Relaxed structures: R-3m NaInS2(10-14) on Pm-3m BaSnO3(110)

3 cells of NaInS2(10-14) on 4 of BaSnO3(110), with [20-2-1] along [001]; the film is strained by +4.4% and +2.1% in the plane and −1.7% along its normal. The learned potential PET-MAD placed the film on the substrate, for up to three pairs of terminations. DFT then relaxed up to 6 Å on each side of the interface, with the rest of the substrate held and the rest of the film rigid, and the same atoms of each slab alone.

The interface (28 Ba, 21 In, 21 Na, 84 O, 42 S and 28 Sn atoms), relaxed in r2SCAN+rVV10:
224
Lattice="8.2465 0 0 0 11.6624 0 0 0 51.84" pbc="T T F"
O 2.063 4.471 6.673
O 6.186 4.471 6.673
O 2.063 10.302 6.673
O 6.186 10.302 6.673
Ba 0.001 5.684 7.681
Ba 4.124 5.684 7.681
Ba 0.001 11.515 7.681
Ba 4.124 11.515 7.681
O 0.001 2.621 7.825
O 4.124 2.621 7.825
O 0.001 8.452 7.825
O 4.124 8.452 7.825
Sn 2.063 2.974 7.922
Sn 6.186 2.974 7.922
Sn 2.063 8.805 7.922
Sn 6.186 8.805 7.922
O 2.062 1.304 9.12
O 6.185 1.304 9.12
O 2.062 7.136 9.12
O 6.185 7.136 9.12
O 2.058 4.23 9.493
O 6.181 4.23 9.493
O 2.058 10.061 9.493
O 6.181 10.061 9.493
O -0.001 0.017 10.752
O 4.123 0.017 10.752
Ba 4.121 2.889 10.803
Ba 8.244 2.889 10.803
O -0.001 5.848 10.752
Sn 2.061 5.826 10.756
O 4.123 5.848 10.752
Sn 6.184 5.826 10.756
Ba 4.121 8.72 10.803
Ba 8.244 8.72 10.803
Sn 2.061 11.657 10.756
Sn 6.184 11.657 10.756
O 2.062 1.458 12.225
O 6.185 1.458 12.225
O 2.062 4.373 12.225
O 6.185 4.373 12.225
O 2.062 7.289 12.225
O 6.185 7.289 12.225
O 2.062 10.205 12.225
O 6.185 10.205 12.225
Ba 0 0 13.683
Ba 4.123 0 13.683
O 0 2.916 13.683
Sn 2.062 2.916 13.683
O 4.123 2.916 13.683
Sn 6.185 2.916 13.683
Ba 0 5.831 13.683
Ba 4.123 5.831 13.683
O 0 8.747 13.683
Sn 2.062 8.747 13.683
O 4.123 8.747 13.683
Sn 6.185 8.747 13.683
O 2.062 1.458 15.14
O 6.185 1.458 15.14
O 2.062 4.373 15.14
O 6.185 4.373 15.14
O 2.062 7.289 15.14
O 6.185 7.289 15.14
O 2.062 10.205 15.14
O 6.185 10.205 15.14
O 0 0 16.598
Sn 2.062 0 16.598
O 4.123 0 16.598
Sn 6.185 0 16.598
Ba 0 2.916 16.598
Ba 4.123 2.916 16.598
O 0 5.831 16.598
Sn 2.062 5.831 16.598
O 4.123 5.831 16.598
Sn 6.185 5.831 16.598
Ba 0 8.747 16.598
Ba 4.123 8.747 16.598
O 2.062 1.458 18.056
O 6.185 1.458 18.056
O 2.062 4.373 18.056
O 6.185 4.373 18.056
O 2.062 7.289 18.056
O 6.185 7.289 18.056
O 2.062 10.205 18.056
O 6.185 10.205 18.056
Ba 0 0 19.514
Ba 4.123 0 19.514
O 0 2.916 19.514
Sn 2.062 2.916 19.514
O 4.123 2.916 19.514
Sn 6.185 2.916 19.514
Ba 0 5.831 19.514
Ba 4.123 5.831 19.514
O 0 8.747 19.514
Sn 2.062 8.747 19.514
O 4.123 8.747 19.514
Sn 6.185 8.747 19.514
O 2.062 1.458 20.972
O 6.185 1.458 20.972
O 2.062 4.373 20.972
O 6.185 4.373 20.972
O 2.062 7.289 20.972
O 6.185 7.289 20.972
O 2.062 10.205 20.972
O 6.185 10.205 20.972
O 0.002 0.046 22.417
O 4.124 0.027 22.425
Ba 0.011 2.892 22.42
Ba 4.115 2.895 22.423
Sn 2.06 5.812 22.423
O 4.124 5.828 22.409
Sn 6.188 5.816 22.425
O 0.001 5.855 22.406
Ba 4.13 8.743 22.369
Ba 8.245 8.74 22.369
Sn 2.062 0.016 22.464
Sn 6.187 0.016 22.454
O 6.213 4.23 23.699
O 2.038 4.254 23.732
O 6.214 10.109 23.703
O 2.037 10.156 23.804
O 2.079 7.112 24.009
O 6.17 7.128 24.025
O 2.064 1.326 24.108
O 6.187 1.29 24.152
O 4.129 8.616 25.124
O -0.001 8.532 25.155
Sn 2.067 8.712 25.195
Sn 6.188 8.784 25.196
O 4.109 2.752 25.268
Sn 2.062 3.02 25.313
Sn 6.189 3.002 25.285
O 0.019 2.684 25.354
Ba 4.151 5.765 25.474
Ba 8.217 5.788 25.507
Ba 0.019 11.495 25.589
Ba 4.112 11.489 25.605
O 6.202 4.507 26.517
O 2.033 4.603 26.526
O 6.211 10.149 26.565
O 2.027 9.935 26.691
S 3.804 7.125 28.356
S 0.261 7.131 28.618
S 3.914 3.143 28.725
Na 6.216 4.998 28.714
In 2.129 5.073 28.709
In 2.135 9.17 28.715
Na 6.25 9.281 28.658
S 3.943 11.167 28.787
S 0.276 3.156 28.912
S 0.277 11.202 28.893
Na 6.169 1.343 28.984
In 2.205 1.331 29.169
S 2.018 5.241 31.346
Na 4.28 7.149 31.311
S 2 9.072 31.316
In 0.179 7.141 31.394
In 0.171 3.289 31.501
Na 4.284 3.289 31.499
S 6.577 5.233 31.527
S 6.589 9.083 31.511
In 0.151 11.035 31.504
Na 4.305 11.022 31.516
S 2.016 1.311 31.623
S 6.565 1.329 31.625
S 0.142 3.259 34.099
S 0.142 7.147 34.099
S 0.142 11.034 34.099
Na 2.409 1.333 34.183
In 6.533 1.336 34.182
Na 2.409 5.22 34.183
In 6.533 5.223 34.182
Na 2.409 9.108 34.183
In 6.533 9.111 34.182
S 4.676 3.295 34.268
S 4.676 7.182 34.268
S 4.676 11.07 34.268
S 6.473 1.315 36.793
S 6.473 5.203 36.793
S 6.473 9.09 36.793
Na 0.494 3.276 36.878
In 4.618 3.28 36.876
Na 0.494 7.164 36.878
In 4.618 7.167 36.876
Na 0.494 11.051 36.878
In 4.618 11.055 36.876
S 2.761 1.351 36.962
S 2.761 5.239 36.962
S 2.761 9.126 36.962
S 4.559 3.259 39.487
S 4.559 7.147 39.487
S 4.559 11.034 39.487
In 2.703 1.336 39.571
Na 6.825 1.333 39.572
In 2.703 5.223 39.571
Na 6.825 5.22 39.572
In 2.703 9.111 39.571
Na 6.825 9.108 39.572
S 0.846 3.295 39.657
S 0.846 7.182 39.657
S 0.846 11.07 39.657
S 2.643 1.342 42.208
S 7.188 1.345 42.241
S 2.643 5.229 42.208
S 7.188 5.233 42.241
S 2.643 9.117 42.208
S 7.188 9.12 42.241
In 0.809 3.288 42.283
Na 4.907 3.288 42.314
In 0.809 7.176 42.283
Na 4.907 7.176 42.314
In 0.809 11.063 42.283
Na 4.907 11.063 42.314
In 6.996 1.343 44.751
In 6.996 5.23 44.751
In 6.996 9.117 44.751
S 0.636 3.289 44.903
S 0.636 7.177 44.903
S 0.636 11.064 44.903
Na 3.009 1.349 45.02
Na 3.009 5.237 45.02
Na 3.009 9.124 45.02
S 5.333 3.286 45.157
S 5.333 7.173 45.157
S 5.333 11.061 45.157

The strained slab of R-3m NaInS2(10-14) alone (21 In, 21 Na and 42 S atoms), relaxed in r2SCAN+rVV10:
84
Lattice="8.2465 0 0 0 11.6624 0 0 0 30.24" pbc="T T F"
S 3.908 3.265 6.839
S 3.908 7.153 6.839
S 3.908 11.04 6.839
Na 6.235 1.327 6.979
Na 6.235 5.214 6.979
Na 6.235 9.102 6.979
S 0.359 3.285 7.097
S 0.359 7.172 7.097
S 0.359 11.06 7.097
In 2.247 1.327 7.248
In 2.247 5.214 7.248
In 2.247 9.101 7.248
In 0.189 3.279 9.716
Na 4.335 3.275 9.684
In 0.189 7.166 9.716
Na 4.335 7.162 9.684
Na 4.335 11.05 9.684
In 0.189 11.054 9.716
S 2.056 1.331 9.759
S 6.6 1.339 9.791
S 2.056 5.218 9.759
S 6.6 5.226 9.791
S 2.056 9.106 9.759
S 6.6 9.114 9.791
S 0.149 3.27 12.343
S 0.149 7.157 12.343
S 0.149 11.045 12.343
Na 2.416 1.343 12.428
In 6.54 1.347 12.426
Na 2.416 5.231 12.428
In 6.54 5.234 12.426
Na 2.416 9.118 12.428
In 6.54 9.122 12.426
S 4.683 3.306 12.512
S 4.683 7.193 12.512
S 4.683 11.081 12.512
S 6.481 1.326 15.037
S 6.481 5.214 15.037
S 6.481 9.101 15.037
Na 0.501 3.287 15.122
In 4.625 3.291 15.121
Na 0.501 7.175 15.122
In 4.625 7.178 15.121
Na 0.501 11.062 15.122
In 4.625 11.065 15.121
S 2.768 1.362 15.207
S 2.768 5.249 15.207
S 2.768 9.137 15.207
S 4.566 3.27 17.732
S 4.566 7.157 17.732
S 4.566 11.045 17.732
In 2.711 1.347 17.815
Na 6.833 1.343 17.816
In 2.711 5.234 17.815
Na 6.833 5.231 17.816
In 2.711 9.122 17.815
Na 6.833 9.118 17.816
S 0.854 3.306 17.901
S 0.854 7.193 17.901
S 0.854 11.081 17.901
S 2.65 1.353 20.453
S 7.196 1.356 20.485
In 0.817 3.299 20.528
S 2.65 5.24 20.453
S 7.196 5.244 20.485
In 0.817 7.187 20.528
S 2.65 9.128 20.453
S 7.196 9.131 20.485
In 0.817 11.074 20.528
Na 4.914 3.299 20.558
Na 4.914 7.187 20.558
Na 4.914 11.074 20.558
In 7.003 1.353 22.996
In 7.003 5.241 22.996
In 7.003 9.128 22.996
S 0.643 3.3 23.148
S 0.643 7.187 23.148
S 0.643 11.075 23.148
Na 3.017 1.36 23.265
Na 3.017 5.247 23.265
Na 3.017 9.135 23.265
S 5.34 3.297 23.401
S 5.34 7.184 23.401
S 5.34 11.072 23.401
